Relaxed structures: Pm-3m FeNi3(111) on P6422 TaSi2(0001)

1 cell of FeNi3(111) on 1 of TaSi2(0001), with [1-10] along [11-20]; the film is strained by −3.8% and −3.8% in the plane and +4.2% along its normal. The learned potential PET-MAD placed the film on the substrate, for up to three pairs of terminations. DFT then relaxed up to 6 Å on each side of the interface, with the rest of the substrate held and the rest of the film rigid, and the same atoms of each slab alone.

The strained slab of Pm-3m FeNi3(111) alone (6 Fe and 18 Ni atoms), relaxed in r2SCAN+rVV10:
24
Lattice="4.7672 0 0 -2.3836 4.1285 0 0 0 24" pbc="T T F"
Ni 1.978 0.097 6.887
Ni 4.349 0.097 6.886
Fe 0.78 2.157 6.852
Ni 3.164 2.151 6.887
Ni 0.783 0.781 8.927
Fe 3.166 0.78 8.888
Ni -0.407 2.843 8.927
Ni 1.973 2.843 8.927
Ni -0.417 1.471 10.987
Ni 1.969 1.471 10.988
Fe -1.607 3.536 10.988
Ni 0.776 3.537 10.987
Ni 1.967 0.096 13.054
Ni 4.351 0.096 13.054
Fe 0.776 2.16 13.054
Ni 3.159 2.16 13.054
Ni 0.776 0.784 15.162
Fe 3.159 0.784 15.162
Ni -0.416 2.848 15.162
Ni 1.967 2.848 15.162
Ni -0.416 1.472 17.271
Ni 1.967 1.472 17.271
Fe -1.608 3.536 17.271
Ni 0.776 3.536 17.271
